Relaxed structures from a DFT study of interstitial F in a stack of monoclinic HfO2(010) between TiN(001) electrodes

They can include metastable forms and reference structures, such as a clean host or a free molecule. Learned potentials proposed many of the starting structures, and made any amorphous part.

A periodic cell (FHf56N60O112Ti60), relaxed in r2SCAN:
289
Lattice="10.59 0 0 3.6134 10.0883 0 0.1023 0.1834 29.9502" pbc="T T T"
Ti 3.222 1.462 0.028
N 9.995 4.544 0.017
Ti 7.958 4.959 0.026
N 5.889 5.375 0.033
N 12.348 6.231 0.029
Ti 6.219 7.469 0.03
N 6.505 9.551 0.018
N 9.341 0.319 0.068
Ti 7.298 0.744 0.056
N 5.233 1.163 0.067
Ti 9.634 2.435 0.078
Ti 5.635 3.255 0.058
Ti 12.005 4.188 0.066
N 10.634 8.74 0.071
Ti 4.401 9.901 0.076
Ti 12.621 8.325 0.172
N 7.288 0.769 2.149
N 3.177 1.6 2.093
Ti 1.122 2.017 2.104
N 9.658 2.458 2.128
Ti 7.609 2.88 2.138
N 5.55 3.289 2.116
Ti 3.493 3.724 2.073
N 12.027 4.124 2.12
Ti 9.983 4.565 2.12
N 7.92 4.973 2.106
Ti 5.859 5.393 2.114
N 3.807 5.809 2.103
Ti 12.335 6.214 2.148
N 10.286 6.654 2.126
Ti 8.232 7.071 2.127
N 6.18 7.48 2.096
Ti 4.133 7.891 2.108
N 12.646 8.332 2.141
N 8.534 9.17 2.113
Ti 6.492 9.577 2.126
N 4.422 10.003 2.127
Ti 9.34 0.369 2.152
Ti 5.226 1.176 2.155
Ti 10.569 8.752 2.17
N 5.213 1.208 4.237
Ti 3.154 1.633 4.226
N 1.102 2.048 4.213
Ti 9.637 2.474 4.233
N 7.581 2.896 4.241
Ti 5.521 3.322 4.216
N 3.472 3.728 4.226
Ti 12.007 4.157 4.232
Ti 7.902 4.989 4.242
N 5.842 5.406 4.237
N 8.21 7.091 4.228
Ti 6.147 7.502 4.224
N 4.098 7.924 4.228
Ti 8.522 9.185 4.248
N 6.461 9.607 4.231
Ti 4.401 10.027 4.229
N 9.322 0.371 4.254
Ti 7.273 0.794 4.274
N 9.951 4.577 4.254
Ti 3.788 5.82 4.255
N 12.321 6.252 4.264
Ti 10.268 6.667 4.274
Ti 12.627 8.355 4.258
N 10.573 8.776 4.265
Ti 5.18 1.246 6.314
N 3.131 1.648 6.326
Ti 1.088 2.09 6.31
N 9.613 2.498 6.342
Ti 7.55 2.934 6.342
Ti 8.186 7.1 6.329
N 6.13 7.517 6.341
Ti 4.076 7.933 6.34
N 8.497 9.214 6.341
Ti 6.435 9.622 6.346
N 4.389 10.055 6.319
Ti 9.322 0.392 6.375
N 7.249 0.818 6.365
N 5.5 3.329 6.373
Ti 3.447 3.741 6.362
N 11.992 4.179 6.362
Ti 9.938 4.599 6.409
N 7.874 5.014 6.367
Ti 5.812 5.414 6.362
N 3.768 5.84 6.371
Ti 12.315 6.278 6.394
N 10.249 6.694 6.382
N 12.615 8.377 6.354
Ti 10.55 8.792 6.381
Ti 7.198 0.897 8.359
N 5.181 1.23 8.42
Ti 3.116 1.696 8.38
N 1.063 2.106 8.377
Ti 9.61 2.506 8.409
N 7.529 2.931 8.448
Ti 11.98 4.159 8.426
Ti 7.818 5.049 8.431
Ti 3.794 5.848 8.439
Ti 10.209 6.761 8.421
N 8.187 7.125 8.395
Ti 6.107 7.497 8.439
N 4.063 7.963 8.412
Ti 12.642 8.424 8.408
Ti 8.482 9.222 8.383
Ti 4.35 10.092 8.359
Ti 5.486 3.284 8.521
N 3.405 3.747 8.53
N 6.411 9.649 8.496
N 9.283 0.443 8.581
N 9.902 4.64 8.605
N 5.81 5.411 8.598
N 12.309 6.334 8.606
N 10.516 8.85 8.614
O 3.008 1.599 10.446
O 6.162 7.578 10.422
O 8.383 9.071 10.442
O 9.63 2.534 10.467
O 5.228 3.326 10.532
O 12.474 8.551 10.52
O 4.372 10.098 10.494
O 11.944 4.457 10.606
O 3.788 5.667 10.635
F 7.345 0.802 10.696
O 7.883 5.384 10.672
Hf 6.303 9.73 10.656
Hf 9.814 4.488 10.83
O 10.34 6.827 10.808
Hf 9.543 0.549 10.893
Hf 12.568 6.5 10.933
Hf 10.392 8.915 10.994
Hf 3.199 3.399 11.197
Hf 5.823 5.101 11.21
Hf 7.801 7.377 11.686
O 6.543 9.071 12.64
O 4.346 4.314 12.729
O 6.194 6.498 12.693
O 9.093 8.784 12.7
O 9.658 1.198 12.803
O 6.939 3.924 12.799
O 9.813 3.997 12.797
O 11.498 9.012 12.814
O 4.261 1.572 12.893
O 1.992 3.229 12.887
O 12.433 6.154 12.916
O 3.639 8.601 12.91
O 8.818 6.381 13.071
Hf 10.92 2.627 13.848
Hf 5.548 2.833 13.806
Hf 5.106 7.753 13.852
Hf 10.277 7.633 13.963
Hf 13.025 9.694 14.142
Hf 7.744 10.077 14.109
Hf 8.354 4.753 14.176
Hf 2.866 4.903 14.173
O 0.514 0.841 14.799
O 5.855 0.975 14.767
O 4.613 6.021 14.817
O 10.084 5.934 15.062
O 6.279 8.695 15.233
O 9.586 3.436 15.318
O 1.596 3.606 15.331
O 4.289 3.562 15.3
O 6.92 3.565 15.344
O 11.559 8.531 15.341
O 8.938 8.587 15.305
O 3.637 8.552 15.499
O 7.395 6.05 15.575
O 8.432 0.915 15.697
O 3.14 1.009 15.653
O 2.192 6.001 15.788
Hf 5.689 5.035 16.31
Hf 10.309 10.027 16.337
Hf 4.986 10.01 16.39
Hf 11.049 4.984 16.481
Hf 3.039 2.713 16.801
Hf 8.313 2.654 16.797
Hf 7.545 7.74 16.768
Hf 12.851 7.747 16.877
O 1.294 1.674 17.447
O 5.753 6.754 17.425
O 6.58 1.644 17.459
O 11.1 6.706 17.586
O 4.454 4.131 17.825
O 8.947 9.162 17.828
O 7.089 4.115 17.934
O 9.735 4.098 17.866
O 6.33 9.147 17.899
O 3.662 9.192 17.929
O 1.828 4.087 17.986
O 11.594 9.16 17.956
O 3.94 1.701 18.315
O 9.214 1.685 18.348
O 8.412 6.701 18.27
O 3.138 6.718 18.362
Hf 5.689 2.766 18.947
Hf 10.97 2.739 18.976
Hf 4.866 7.785 18.971
Hf 10.13 7.799 18.973
Hf 3.097 4.988 19.435
Hf 8.366 4.966 19.403
Hf 12.836 10.045 19.424
Hf 7.56 10.051 19.385
O 5.681 1.032 20.07
O 10.962 1.022 20.057
O 4.846 6.044 20.06
O 10.082 6.07 20.1
O 6.1 8.698 20.417
O 1.647 3.627 20.468
O 4.317 3.617 20.543
O 6.955 3.606 20.46
O 9.595 3.601 20.529
O 3.465 8.664 20.549
O 8.754 8.68 20.531
O 11.385 8.68 20.475
O 3.029 1.019 20.901
O 7.431 6.07 20.86
O 12.773 6.074 20.926
O 8.311 1.019 20.965
Hf 11.006 5.036 21.549
Hf 5.73 5.02 21.567
Hf 4.863 10.121 21.56
Hf 10.163 10.107 21.585
Hf 7.428 7.802 21.941
Hf 2.995 2.736 22.003
Hf 12.741 7.835 21.989
Hf 8.326 2.754 22.062
O 1.253 1.754 22.669
O 11.037 6.734 22.733
O 5.683 6.776 22.671
O 6.554 1.7 22.804
O 9.687 4.261 22.999
O 6.238 9.221 23.04
O 3.547 9.315 23.029
O 1.834 4.144 23.09
O 7.035 4.14 23.088
O 4.405 4.19 23.078
O 11.512 9.203 23.104
O 8.837 9.261 23.067
O 8.358 6.78 23.399
O 9.356 1.75 23.539
O 3.825 1.748 23.592
O 3.055 6.88 23.559
Hf 10.038 7.831 24.137
Hf 4.802 8.013 24.112
Hf 5.544 2.822 24.233
Hf 10.946 2.969 24.176
Hf 3.047 5.127 24.505
Hf 8.22 5.093 24.562
Hf 7.425 9.997 24.586
Hf 12.679 10.047 24.627
O 11.9 4.783 25.44
O 5.264 1.192 25.517
O 4.788 6.506 25.502
O 9.401 3.744 25.606
O 6.813 3.892 25.598
O 9.652 6.307 25.572
O 8.632 8.663 25.571
O 11.208 8.832 25.56
O 5.908 9.038 25.585
O 0.933 1.821 25.658
O 4.16 3.915 25.717
O 3.351 8.809 25.654
O 8.045 1.294 25.782
Hf 10.057 10.108 26.615
Hf 6.028 5.442 26.881
Hf 10.524 4.89 26.997
Hf 7.906 2.867 27.191
Hf 8.478 7.276 27.207
Hf 4.582 8.166 27.177
Hf 1.129 1.861 27.639
O 8.105 5.082 27.723
O 6.425 7.372 27.741
O 3.145 1.877 27.839
Hf 3.687 3.804 27.761
O 4.094 5.984 27.837
O 9.849 2.844 27.896
O 5.798 3.568 27.904
O 1.608 4.09 27.894
O 10.35 6.676 27.929
O 4.456 10.016 27.929
O 8.866 9.186 27.965
O 7.272 1.13 28.058
N 4.215 8.067 29.786
N 1.22 2.139 29.907
N 7.74 3.049 29.917
N 3.624 3.874 29.893
Ti 3.923 6.063 29.941
Ti 10.423 6.826 29.94
N 8.353 7.228 29.88
Ti 8.678 9.354 29.933

A periodic cell (FHf56N60O112Ti60), relaxed in r2SCAN:
289
Lattice="10.59 0 0 3.6134 10.0883 0 0.1023 0.1834 29.9502" pbc="T T T"
Ti 3.212 1.448 0.03
N 9.985 4.53 0.018
Ti 7.949 4.946 0.027
N 5.88 5.361 0.035
N 12.338 6.215 0.03
Ti 6.208 7.455 0.032
N 6.495 9.536 0.02
N 9.331 0.303 0.068
Ti 7.289 0.728 0.056
N 5.224 1.148 0.067
Ti 9.625 2.421 0.079
Ti 5.626 3.24 0.059
Ti 11.996 4.172 0.068
N 10.625 8.725 0.07
Ti 4.391 9.886 0.077
Ti 12.611 8.309 0.172
N 7.278 0.752 2.144
N 3.167 1.582 2.097
Ti 1.113 2 2.105
N 9.648 2.441 2.128
Ti 7.598 2.864 2.137
N 5.539 3.272 2.118
Ti 3.482 3.706 2.074
N 12.017 4.106 2.123
Ti 9.972 4.548 2.122
N 7.909 4.957 2.107
Ti 5.849 5.376 2.115
N 3.797 5.791 2.107
Ti 12.324 6.195 2.149
N 10.275 6.636 2.127
Ti 8.221 7.054 2.128
N 6.17 7.463 2.099
Ti 4.123 7.872 2.108
N 12.637 8.314 2.14
N 8.523 9.152 2.116
Ti 6.482 9.559 2.128
N 4.412 9.985 2.128
Ti 9.33 0.351 2.154
Ti 5.215 1.159 2.155
Ti 10.558 8.733 2.171
N 9.311 0.35 4.248
N 5.2 1.188 4.237
Ti 3.142 1.613 4.229
N 1.091 2.026 4.217
Ti 9.627 2.455 4.233
N 7.57 2.877 4.238
Ti 5.508 3.303 4.218
N 3.46 3.706 4.232
Ti 11.996 4.135 4.237
Ti 7.891 4.97 4.246
N 5.83 5.386 4.241
N 8.198 7.071 4.231
Ti 6.135 7.481 4.23
N 4.087 7.903 4.229
Ti 8.508 9.165 4.249
N 6.449 9.587 4.237
Ti 4.392 10.005 4.232
Ti 7.261 0.775 4.269
N 9.94 4.556 4.257
Ti 3.776 5.798 4.259
N 12.31 6.229 4.268
Ti 10.256 6.645 4.276
Ti 12.618 8.331 4.256
N 10.561 8.756 4.262
N 7.237 0.795 6.346
Ti 5.166 1.224 6.316
N 3.118 1.623 6.337
Ti 1.077 2.06 6.315
N 9.6 2.472 6.344
Ti 7.536 2.912 6.335
Ti 8.176 7.081 6.334
N 6.119 7.495 6.347
Ti 4.066 7.908 6.343
N 12.603 8.351 6.346
N 8.484 9.193 6.347
N 4.376 10.028 6.329
Ti 9.311 0.365 6.357
N 5.487 3.308 6.377
Ti 3.434 3.713 6.373
N 11.977 4.148 6.368
Ti 9.927 4.574 6.411
N 7.861 4.993 6.368
Ti 5.799 5.394 6.37
N 3.755 5.814 6.373
Ti 12.296 6.248 6.4
N 10.234 6.67 6.384
Ti 10.535 8.769 6.372
Ti 6.425 9.599 6.355
Ti 7.194 0.877 8.341
N 5.167 1.212 8.421
Ti 3.102 1.661 8.4
N 1.045 2.067 8.389
Ti 9.588 2.449 8.414
N 7.515 2.911 8.43
Ti 11.959 4.101 8.432
Ti 7.806 5.018 8.428
Ti 3.786 5.824 8.435
Ti 10.175 6.74 8.43
N 8.174 7.108 8.407
Ti 6.103 7.477 8.443
N 4.052 7.929 8.412
Ti 12.63 8.409 8.392
Ti 8.476 9.209 8.394
Ti 4.33 10.062 8.379
Ti 5.476 3.262 8.528
N 6.4 9.62 8.525
N 9.272 0.401 8.559
N 3.389 3.716 8.554
N 9.886 4.6 8.606
N 5.796 5.393 8.614
N 12.288 6.295 8.608
N 10.508 8.826 8.584
F 7.319 0.86 10.495
O 2.978 1.566 10.482
O 9.54 2.472 10.475
O 5.238 3.353 10.55
O 6.197 7.526 10.456
O 12.474 8.466 10.479
O 8.405 9.099 10.474
O 4.339 10.022 10.491
O 11.909 4.389 10.611
O 3.745 5.672 10.649
O 7.885 5.349 10.662
O 10.276 6.838 10.745
Hf 6.279 9.683 10.683
Hf 9.772 4.394 10.822
Hf 12.476 6.433 10.813
Hf 9.503 0.477 11.026
Hf 10.449 8.987 10.96
Hf 3.244 3.372 11.205
Hf 5.807 5.181 11.183
Hf 7.937 7.347 11.644
O 11.782 9.654 12.512
O 4.369 4.391 12.73
O 6.278 6.485 12.704
O 9.414 8.654 12.686
O 6.707 9.037 12.66
O 10.035 1.282 12.778
O 6.964 3.906 12.804
O 9.83 4.015 12.82
O 4.248 1.619 12.898
O 2.045 3.39 12.933
O 12.16 6.338 12.945
O 3.722 8.625 12.951
O 8.857 6.341 13.073
Hf 5.542 2.874 13.797
Hf 5.194 7.754 13.849
Hf 10.979 2.719 13.885
Hf 10.53 7.35 13.868
Hf 13.117 9.836 14.137
Hf 8.316 4.753 14.181
Hf 2.886 4.951 14.188
Hf 7.764 10.108 14.17
O 5.852 1.038 14.769
O 4.602 6.076 14.832
O 0.496 0.961 14.935
O 10.004 5.969 15.159
O 11.571 8.58 15.17
O 9.585 3.477 15.335
O 4.259 3.634 15.288
O 6.274 8.747 15.251
O 8.9 8.664 15.327
O 6.897 3.589 15.36
O 1.629 3.672 15.38
O 7.361 6.087 15.548
O 3.644 8.624 15.521
O 8.425 0.949 15.657
O 3.148 1.057 15.651
O 12.717 6.09 15.711
Hf 5.693 5.071 16.323
Hf 10.306 10.018 16.278
Hf 4.996 10.035 16.425
Hf 11.049 5.002 16.529
Hf 3.054 2.744 16.824
Hf 8.309 2.659 16.798
Hf 7.581 7.777 16.751
Hf 12.862 7.799 16.852
O 6.588 1.643 17.449
O 5.771 6.776 17.436
O 1.339 1.701 17.502
O 11.125 6.737 17.588
O 4.463 4.144 17.827
O 8.973 9.182 17.846
O 7.097 4.131 17.932
O 9.744 4.112 17.887
O 6.357 9.166 17.905
O 11.616 9.182 17.901
O 1.835 4.131 17.994
O 3.681 9.222 17.954
O 3.964 1.713 18.316
O 9.228 1.696 18.335
O 3.159 6.734 18.307
O 8.435 6.711 18.25
Hf 5.705 2.769 18.939
Hf 10.976 2.755 18.995
Hf 4.881 7.802 18.968
Hf 10.136 7.82 18.968
Hf 3.104 5.023 19.44
Hf 8.368 4.989 19.404
Hf 7.573 10.065 19.391
Hf 12.839 10.061 19.42
O 10.946 1.044 20.078
O 5.685 1.051 20.081
O 4.836 6.072 20.068
O 10.08 6.089 20.102
O 6.105 8.715 20.421
O 1.651 3.647 20.472
O 4.317 3.641 20.541
O 6.957 3.622 20.459
O 9.595 3.62 20.535
O 8.761 8.693 20.538
O 11.392 8.705 20.453
O 3.466 8.68 20.551
O 3.025 1.038 20.896
O 7.423 6.091 20.851
O 12.765 6.102 20.91
O 8.31 1.036 20.961
Hf 5.731 5.03 21.567
Hf 11.005 5.052 21.551
Hf 4.866 10.134 21.564
Hf 10.168 10.119 21.589
Hf 7.43 7.815 21.946
Hf 2.998 2.752 22.004
Hf 12.746 7.854 21.99
Hf 8.328 2.767 22.064
O 1.258 1.768 22.673
O 11.04 6.75 22.729
O 5.687 6.785 22.675
O 6.557 1.709 22.808
O 9.69 4.272 23.002
O 6.239 9.231 23.042
O 3.55 9.326 23.032
O 1.836 4.161 23.088
O 4.408 4.199 23.08
O 7.035 4.152 23.086
O 11.515 9.216 23.099
O 8.839 9.27 23.072
O 8.36 6.784 23.396
O 9.357 1.759 23.538
O 3.058 6.886 23.548
O 3.826 1.754 23.591
Hf 10.036 7.837 24.138
Hf 4.802 8.02 24.115
Hf 5.543 2.826 24.235
Hf 10.948 2.979 24.177
Hf 3.051 5.138 24.509
Hf 8.218 5.098 24.566
Hf 7.422 10.003 24.592
Hf 12.68 10.057 24.631
O 11.901 4.785 25.442
O 5.261 1.196 25.52
O 4.775 6.507 25.502
O 9.399 3.748 25.606
O 6.811 3.891 25.597
O 9.65 6.31 25.573
O 8.627 8.664 25.572
O 11.207 8.837 25.556
O 5.906 9.039 25.588
O 0.922 1.82 25.658
O 4.159 3.917 25.718
O 3.347 8.81 25.654
O 8.041 1.297 25.782
Hf 10.051 10.105 26.617
Hf 6.019 5.435 26.88
Hf 10.522 4.886 26.998
Hf 7.899 2.864 27.195
Hf 8.47 7.272 27.209
Hf 4.571 8.157 27.183
Hf 1.12 1.852 27.64
O 8.094 5.077 27.723
O 6.415 7.364 27.741
O 3.137 1.865 27.836
Hf 3.681 3.791 27.762
O 4.086 5.971 27.837
O 9.842 2.837 27.896
O 5.792 3.559 27.903
O 1.601 4.079 27.894
O 10.342 6.668 27.931
O 4.447 10.007 27.93
O 8.86 9.179 27.965
O 7.267 1.123 28.058
N 4.205 8.052 29.783
N 1.21 2.125 29.907
N 7.731 3.036 29.916
N 3.615 3.859 29.894
Ti 3.914 6.047 29.943
Ti 10.413 6.811 29.943
N 8.343 7.214 29.88
Ti 8.668 9.339 29.936

A periodic cell (FHf56N60O112Ti60), relaxed in r2SCAN:
289
Lattice="10.59 0 0 3.6134 10.0883 0 0.1023 0.1834 29.9502" pbc="T T T"
Ti 7.381 0.656 0.044
Ti 3.298 1.382 0.022
Ti 8.031 4.896 0.02
N 5.963 5.302 0.014
N 12.424 6.155 0.019
Ti 6.287 7.405 0.02
Ti 8.654 9.096 0.005
N 6.583 9.476 0.017
N 9.419 0.243 0.059
N 5.313 1.085 0.062
Ti 9.705 2.359 0.064
Ti 5.709 3.173 0.051
Ti 1.483 4.11 0.061
N 10.716 8.663 0.063
Ti 4.483 9.837 0.066
Ti 12.702 8.247 0.16
Ti 9.435 0.277 2.149
N 7.383 0.677 2.131
Ti 5.322 1.079 2.149
N 3.273 1.506 2.084
Ti 1.218 1.924 2.085
N 9.753 2.368 2.111
Ti 7.701 2.79 2.12
N 5.645 3.197 2.097
Ti 3.588 3.627 2.066
N 1.531 4.032 2.107
Ti 10.073 4.479 2.109
N 8.013 4.886 2.095
Ti 5.959 5.306 2.106
N 3.903 5.716 2.089
Ti 12.428 6.122 2.136
N 10.378 6.565 2.123
Ti 8.324 6.983 2.111
N 6.278 7.389 2.098
Ti 4.232 7.801 2.093
N 12.744 8.24 2.126
N 8.63 9.076 2.127
Ti 6.591 9.484 2.126
N 4.519 9.911 2.112
Ti 10.663 8.656 2.164
N 9.441 0.255 4.225
N 5.328 1.097 4.238
Ti 3.27 1.518 4.213
N 1.222 1.933 4.197
Ti 9.755 2.362 4.216
N 7.695 2.785 4.217
Ti 5.637 3.209 4.183
N 3.589 3.613 4.206
Ti 1.536 4.039 4.207
N 10.069 4.464 4.238
Ti 8.014 4.888 4.232
N 5.959 5.294 4.22
Ti 3.91 5.71 4.231
N 12.439 6.138 4.241
N 8.329 6.979 4.247
Ti 6.273 7.388 4.237
N 4.216 7.813 4.208
Ti 12.746 8.241 4.24
N 6.579 9.496 4.237
Ti 4.522 9.914 4.207
Ti 7.389 0.679 4.252
Ti 10.377 6.561 4.273
N 10.69 8.664 4.265
Ti 8.639 9.066 4.261
Ti 9.461 0.249 6.309
Ti 5.32 1.118 6.323
N 3.276 1.512 6.331
Ti 1.242 1.944 6.295
N 9.752 2.363 6.291
Ti 7.655 2.799 6.306
Ti 3.595 3.597 6.324
N 1.542 4.037 6.332
Ti 5.958 5.277 6.338
N 3.909 5.71 6.336
N 6.277 7.386 6.34
Ti 4.227 7.814 6.316
N 12.756 8.243 6.337
N 4.53 9.92 6.32
N 7.389 0.685 6.359
N 5.63 3.2 6.364
Ti 10.075 4.471 6.372
N 8.011 4.877 6.356
Ti 12.446 6.137 6.358
N 10.392 6.562 6.362
Ti 8.34 6.968 6.396
Ti 10.683 8.662 6.395
N 8.639 9.088 6.365
Ti 6.586 9.496 6.358
Ti 9.773 2.323 8.272
N 9.465 0.286 8.435
Ti 7.408 0.79 8.411
Ti 3.248 1.534 8.418
N 1.206 1.952 8.403
N 7.647 2.794 8.378
N 3.566 3.598 8.432
Ti 1.571 3.995 8.387
Ti 7.954 4.781 8.422
Ti 3.931 5.705 8.406
Ti 10.449 6.512 8.395
Ti 6.221 7.364 8.394
N 4.229 7.816 8.387
Ti 12.829 8.302 8.39
Ti 8.642 9.179 8.394
Ti 4.501 9.943 8.398
N 5.336 1.107 8.457
N 5.961 5.271 8.526
N 12.47 6.166 8.532
N 8.381 6.962 8.544
N 6.584 9.477 8.539
Ti 5.579 3.16 8.628
N 10.081 4.428 8.603
N 10.69 8.684 8.56
F 9.237 2.438 10.293
O 4.508 9.848 10.445
O 3.19 1.356 10.478
O 3.933 5.705 10.484
O 6.437 7.325 10.482
O 12.678 8.325 10.527
O 7.786 0.629 10.567
O 5.217 3.351 10.601
O 1.623 4.267 10.583
O 8.024 4.926 10.583
O 10.495 6.452 10.702
Hf 8.396 6.886 10.727
O 8.635 8.981 10.688
Hf 10.732 8.97 10.749
Hf 6.425 9.499 10.778
Hf 10.184 4.108 10.89
Hf 12.711 6.342 10.903
Hf 9.83 0.564 11.327
Hf 5.77 5.236 11.329
Hf 3.267 3.078 11.457
O 11.041 2.19 11.766
O 5.442 6.717 12.64
O 9.767 4.324 12.834
O 4.349 4.351 12.788
O 10.979 8.955 12.81
O 3.347 9.253 12.847
O 6.273 9.392 12.827
O 4.098 1.764 12.942
O 6.869 4.204 12.883
O 12.82 6.372 12.873
O 8.528 6.84 12.858
O 9.005 1.448 13.042
O 2.033 3.505 13.113
Hf 10.81 2.762 13.761
Hf 4.758 8.041 13.801
Hf 5.503 3.008 13.884
Hf 9.872 7.829 14.03
Hf 8.237 5.018 14.158
Hf 2.84 5.06 14.243
Hf 3.74 0.263 14.278
Hf 12.634 9.997 14.294
O 5.622 1.128 14.816
O 10.819 1.051 14.877
O 9.979 6.115 14.942
O 4.489 6.245 14.985
O 8.559 8.832 15.2
O 9.409 3.681 15.335
O 5.953 8.857 15.328
O 1.441 3.742 15.417
O 4.198 3.691 15.37
O 6.811 3.767 15.368
O 11.221 8.74 15.397
O 3.303 8.731 15.458
O 7.29 6.247 15.598
O 2.842 1.22 15.724
O 8.211 1.102 15.814
O 12.565 6.161 15.79
Hf 6.454 0.142 16.421
Hf 5.545 5.209 16.354
Hf 4.695 10.175 16.445
Hf 10.864 5.096 16.452
Hf 8.162 2.879 16.847
Hf 7.295 7.912 16.817
Hf 2.838 2.93 16.878
Hf 12.612 7.869 16.89
O 1.117 1.834 17.526
O 6.4 1.847 17.496
O 5.606 6.898 17.508
O 10.865 6.852 17.555
O 8.736 9.298 17.801
O 9.57 4.248 17.893
O 4.28 4.302 17.872
O 3.446 9.322 17.934
O 1.632 4.278 18.022
O 6.93 4.286 17.974
O 6.104 9.329 17.952
O 11.377 9.31 18.002
O 3.771 1.853 18.343
O 8.222 6.866 18.313
O 9.037 1.838 18.386
O 2.945 6.869 18.382
Hf 5.52 2.921 18.999
Hf 10.797 2.881 19.03
Hf 4.677 7.933 19.024
Hf 9.949 7.926 18.998
Hf 8.214 5.117 19.439
Hf 7.384 10.198 19.416
Hf 12.66 10.182 19.45
Hf 2.943 5.136 19.469
O 10.798 1.148 20.097
O 5.529 1.16 20.09
O 4.688 6.187 20.101
O 9.953 6.197 20.115
O 1.513 3.746 20.494
O 6.813 3.737 20.485
O 5.947 8.816 20.459
O 8.595 8.815 20.538
O 11.234 8.79 20.506
O 9.446 3.74 20.565
O 4.173 3.755 20.574
O 3.306 8.796 20.567
O 2.881 1.145 20.92
O 7.295 6.2 20.894
O 8.16 1.139 20.983
O 12.634 6.199 20.957
Hf 1.113 0.149 21.587
Hf 5.605 5.142 21.6
Hf 10.881 5.146 21.576
Hf 10.026 10.218 21.603
Hf 2.888 2.849 22.045
Hf 7.305 7.92 21.988
Hf 12.615 7.944 22.026
Hf 8.213 2.854 22.105
O 1.151 1.863 22.69
O 5.569 6.888 22.702
O 6.448 1.801 22.822
O 10.922 6.834 22.753
O 9.6 4.349 23.036
O 1.741 4.259 23.108
O 4.311 4.286 23.107
O 6.935 4.251 23.108
O 6.119 9.341 23.074
O 8.722 9.35 23.088
O 11.396 9.309 23.126
O 3.438 9.404 23.055
O 8.243 6.869 23.433
O 9.266 1.834 23.546
O 3.731 1.839 23.613
O 2.944 6.971 23.594
Hf 10.876 3.046 24.205
Hf 9.935 7.914 24.164
Hf 4.704 8.11 24.156
Hf 5.461 2.908 24.268
Hf 2.993 5.216 24.54
Hf 8.171 5.156 24.588
Hf 7.34 10.08 24.625
Hf 12.61 10.109 24.648
O 5.197 1.256 25.529
O 11.858 4.813 25.469
O 4.738 6.566 25.529
O 0.914 1.849 25.639
O 9.368 3.782 25.631
O 6.794 3.928 25.606
O 9.614 6.355 25.58
O 8.555 8.726 25.599
O 11.145 8.885 25.574
O 5.859 9.07 25.615
O 4.132 3.97 25.721
O 3.294 8.873 25.692
O 7.968 1.357 25.761
Hf 10.001 10.159 26.623
Hf 6.033 5.442 26.916
Hf 10.524 4.87 27.041
Hf 7.914 2.869 27.21
Hf 8.495 7.277 27.23
Hf 4.569 8.14 27.206
Hf 1.164 1.833 27.621
O 8.131 5.071 27.734
O 3.19 1.822 27.802
Hf 3.718 3.75 27.766
O 6.438 7.371 27.754
O 9.879 2.802 27.883
O 5.836 3.517 27.889
O 1.643 4.04 27.883
O 4.121 5.932 27.851
O 10.386 6.659 27.928
O 4.505 9.994 27.937
O 8.908 9.164 27.987
O 7.339 1.084 28.056
N 4.287 7.999 29.764
N 1.292 2.071 29.891
N 7.812 2.981 29.896
N 3.694 3.797 29.886
N 10.17 4.659 29.942
Ti 4 5.989 29.943
Ti 10.503 6.761 29.937
N 8.424 7.162 29.874
